Relaxed structures: R-3m RbHoO2(10-14) on I-42d CuGaS2(110)

3 cells of RbHoO2(10-14) on 2 of CuGaS2(110), with [20-2-1] along [1-10]; the film is strained by +1.2% and −1.3% in the plane and +0.4% along its normal. The learned potential PET-MAD placed the film on the substrate, for up to three pairs of terminations. DFT then relaxed up to 6 Å on each side of the interface, with the rest of the substrate held and the rest of the film rigid, and the same atoms of each slab alone.

The interface (24 Cu, 24 Ga, 24 Ho, 48 O, 24 Rb and 48 S atoms), relaxed in r2SCAN+rVV10:
192
Lattice="4.3727 6.0972 0 -8.5019 6.0972 0 0 0 56" pbc="T T F"
S -3.189 2.337 6.813
S -5.254 8.434 6.813
S -7.486 5.406 7.137
S -1.048 5.406 7.137
Cu -1.369 3.237 7.666
Ga -5.573 6.471 7.657
Ga 0.864 6.471 7.657
Cu -3.434 9.334 7.666
Cu -6.149 8.968 8.834
Cu 0.289 8.968 8.834
S 0.088 2.283 9.045
S -4.242 5.25 9.012
S 2.195 5.25 9.012
Ga -2.126 6.092 9.01
Ga 4.312 6.092 9.01
S -1.976 8.38 9.045
S -3.174 2.287 10.878
Ga -1.013 3.061 10.888
S -7.455 5.346 10.896
S -1.018 5.346 10.896
Cu -5.294 6.093 10.874
Cu 1.143 6.093 10.874
S -5.239 8.384 10.878
Ga -3.078 9.158 10.888
Cu 0 0 12.765
S 0.029 2.285 12.766
Ga -4.251 3.049 12.765
Ga 2.186 3.049 12.765
S -4.22 5.337 12.763
S 2.218 5.337 12.763
Cu -2.065 6.097 12.765
S -2.035 8.382 12.766
S -3.187 2.288 14.642
Cu -1.032 3.049 14.64
S -1.003 5.334 14.639
Ga -5.283 6.097 14.64
Ga 1.154 6.097 14.64
S -5.252 8.385 14.642
Cu -3.097 9.146 14.64
S -3.067 11.431 14.639
Ga 0 0 16.516
S 0.031 2.288 16.514
Cu -4.251 3.049 16.516
Cu 2.186 3.049 16.516
S -4.221 5.334 16.518
S 2.216 5.334 16.518
Ga -2.065 6.097 16.516
S -2.033 8.385 16.514
Ga -1.032 3.049 18.392
S -7.438 5.337 18.394
S -1.001 5.337 18.394
Cu -5.283 6.097 18.392
Cu 1.154 6.097 18.392
S -5.254 8.382 18.39
S 1.183 8.382 18.39
Ga -3.097 9.146 18.392
Cu 0 0 20.268
S 0.029 2.285 20.27
Ga -4.251 3.049 20.268
Ga 2.186 3.049 20.268
S -4.22 5.337 20.266
S 2.218 5.337 20.266
Cu -2.065 6.097 20.268
S -2.035 8.382 20.27
S -3.187 2.288 22.145
Cu -1.032 3.049 22.143
S -1.003 5.334 22.142
Ga -5.283 6.097 22.143
Ga 1.154 6.097 22.143
S -5.252 8.385 22.145
Cu -3.097 9.146 22.143
S -3.067 11.431 22.142
S -0.012 2.286 24.012
Cu 2.146 3.043 24.033
S -4.18 5.299 23.987
S 2.217 5.34 24.03
Ga -8.497 6.098 24.003
Ga -2.046 6.124 24.015
S -2.018 8.403 24.023
Cu 0.165 9.096 24.12
S -7.379 5.346 25.848
S -5.2 8.332 25.838
Ga -1.211 3.011 25.852
S -0.956 5.297 25.868
Cu -5.194 6.02 25.875
Ga -3.055 9.157 25.935
Cu 1.283 5.969 26.067
S 1.075 8.302 26.088
Ga 1.888 3.516 26.998
Cu -2.432 6.178 27.264
Cu 4.075 6.273 27.27
S 0.054 2.364 27.649
S -4.359 5.322 27.82
S -2.139 8.333 27.826
S 2.251 5.388 28.088
Ga 0.024 9.201 28.098
O 0.353 8.735 29.832
Rb -1.191 3.775 30.292
Rb -6.806 7.742 30.362
O -2.482 10.931 30.75
Rb -4.037 5.813 30.778
Ho 1.011 6.653 30.827
O 3.189 6.906 30.761
Ho -2.011 8.802 30.822
Ho -4.683 10.89 30.918
O 1.498 4.529 31.104
O -1.29 6.607 31.086
O -4.16 8.607 31.084
O 0.93 6.744 33.009
O -1.883 8.76 33.012
O -4.754 10.771 33.085
Rb -0.66 1.499 33.304
Rb -3.467 3.526 33.289
Ho 1.459 4.463 33.333
Rb -6.379 5.557 33.341
Ho -1.342 6.532 33.313
Ho -4.206 8.555 33.351
O -0.799 4.336 33.607
O -3.614 6.361 33.604
O -6.443 8.392 33.612
O 1.47 4.469 35.619
O -1.364 6.502 35.619
O -4.198 8.534 35.619
Ho -0.817 4.291 35.884
Ho -3.651 6.324 35.884
Rb 1.367 7.342 35.884
Ho -6.485 8.356 35.884
Rb -1.467 9.374 35.884
Rb -4.301 11.407 35.884
O -0.273 2.079 36.148
O -3.107 4.112 36.148
O -5.941 6.144 36.148
O -0.846 4.232 38.172
O -3.68 6.264 38.172
O -6.514 8.297 38.172
Ho -0.299 2.022 38.437
Ho -3.133 4.054 38.437
Rb 1.885 5.072 38.437
Ho -5.967 6.086 38.437
Rb -0.949 7.105 38.437
Rb -3.783 9.137 38.437
O 1.784 7.939 38.701
O -1.05 9.972 38.701
O -3.884 12.004 38.701
O -0.328 1.962 40.725
O -3.162 3.995 40.725
O -5.996 6.027 40.725
Rb -0.431 4.835 40.989
Rb -3.265 6.868 40.989
Ho 1.758 7.882 40.989
Rb -6.099 8.9 40.989
Ho -1.076 9.914 40.989
Ho -3.91 11.947 40.989
O 2.302 5.67 41.253
O -0.532 7.702 41.253
O -3.366 9.735 41.253
O 1.729 7.822 43.277
O -1.105 9.855 43.277
O -3.939 11.887 43.277
Rb 0.087 2.566 43.542
Rb -2.747 4.598 43.542
Ho 2.276 5.612 43.542
Rb -5.581 6.63 43.542
Ho -0.558 7.645 43.542
Ho -3.392 9.677 43.542
O -0.014 5.433 43.806
O -2.848 7.465 43.806
O -5.682 9.498 43.806
O 2.243 5.579 45.843
O -0.591 7.611 45.843
O -3.425 9.644 45.843
Rb -2.26 2.291 46.149
Rb -5.095 4.324 46.149
Ho -0.01 5.428 46.142
Rb -7.928 6.356 46.149
Ho -2.844 7.46 46.142
Ho -5.678 9.493 46.142
O 0.514 3.167 46.365
O -2.32 5.199 46.365
O -5.154 7.231 46.365
O -0.086 5.322 48.419
O -2.92 7.354 48.419
O -5.754 9.386 48.419
Ho 0.422 3.039 48.538
Ho -2.412 5.072 48.538
Ho -5.245 7.104 48.538
O -1.796 2.937 48.812
O -4.63 4.969 48.812
O -7.463 7.002 48.812
Rb 2.637 6.126 49.123
Rb -0.197 8.159 49.123
Rb -3.031 10.191 49.123

The strained slab of R-3m RbHoO2(10-14) alone (24 Ho, 48 O and 24 Rb atoms), relaxed in r2SCAN+rVV10:
96
Lattice="4.3727 6.0972 0 -8.5019 6.0972 0 0 0 32" pbc="T T F"
Rb -1.166 3.789 6.724
Rb -3.999 5.821 6.724
Rb -6.833 7.853 6.72
O -1.126 0.852 6.979
O -3.96 2.885 6.98
O -6.794 4.917 6.979
Ho 1.036 6.859 7.25
Ho -1.798 8.892 7.25
Ho -4.632 10.924 7.25
O 1.558 4.594 7.353
O -1.276 6.627 7.353
O -4.11 8.659 7.353
O 0.947 6.735 9.388
O -1.887 8.767 9.388
O -4.721 10.8 9.388
Rb -0.649 1.521 9.622
Rb -3.483 3.552 9.623
Ho 1.478 4.484 9.616
Rb -6.317 5.586 9.622
Ho -1.355 6.516 9.616
Ho -4.19 8.549 9.616
O -0.77 4.341 9.886
O -3.604 6.373 9.886
O -6.438 8.406 9.886
O 1.481 4.475 11.909
O -1.353 6.508 11.909
O -4.187 8.54 11.909
Ho -0.806 4.298 12.173
Ho -3.64 6.33 12.173
Rb 1.377 7.348 12.174
Ho -6.474 8.362 12.173
Rb -1.456 9.381 12.174
Rb -4.29 11.413 12.174
O -0.262 2.086 12.438
O -3.096 4.118 12.438
O -5.93 6.15 12.438
O -0.835 4.238 14.461
O -3.669 6.271 14.461
O -6.503 8.303 14.461
Ho -0.288 2.028 14.726
Ho -3.122 4.06 14.726
Rb 1.896 5.079 14.726
Ho -5.956 6.093 14.726
Rb -0.938 7.111 14.726
Rb -3.772 9.143 14.726
O -2.578 1.848 14.99
O -5.412 3.881 14.99
O -8.246 5.913 14.99
O -0.317 1.969 17.014
O -3.151 4.001 17.014
O -5.985 6.034 17.014
Rb -0.42 4.841 17.279
Rb -3.254 6.874 17.279
Ho 1.769 7.888 17.279
Rb -6.088 8.906 17.279
Ho -1.065 9.92 17.279
Ho -3.899 11.953 17.279
O 2.313 5.676 17.543
O -0.521 7.708 17.543
O -3.355 9.741 17.543
O 1.74 7.829 19.567
O -1.094 9.861 19.567
O -3.928 11.893 19.567
Rb 0.098 2.572 19.831
Rb -2.736 4.604 19.831
Ho 2.287 5.618 19.831
Rb -5.57 6.637 19.831
Ho -0.547 7.651 19.831
Ho -3.381 9.683 19.831
O -0.003 5.439 20.095
O -2.837 7.471 20.095
O -5.671 9.504 20.095
O 2.254 5.585 22.132
O -0.58 7.618 22.132
O -3.414 9.65 22.132
Rb -2.25 2.298 22.438
Rb -5.084 4.33 22.438
Ho 0.001 5.434 22.431
Rb -7.918 6.362 22.438
Ho -2.833 7.467 22.431
Ho -5.667 9.499 22.431
O 0.525 3.173 22.655
O -2.309 5.205 22.655
O -5.143 7.238 22.655
O -0.075 5.328 24.709
O -2.909 7.36 24.709
O -5.743 9.393 24.709
Ho 0.433 3.046 24.827
Ho -2.401 5.078 24.827
Ho -5.235 7.11 24.827
O -1.785 2.943 25.102
O -4.619 4.976 25.102
O -7.453 7.008 25.102
Rb 2.648 6.133 25.412
Rb -0.186 8.165 25.412
Rb -3.02 10.197 25.412
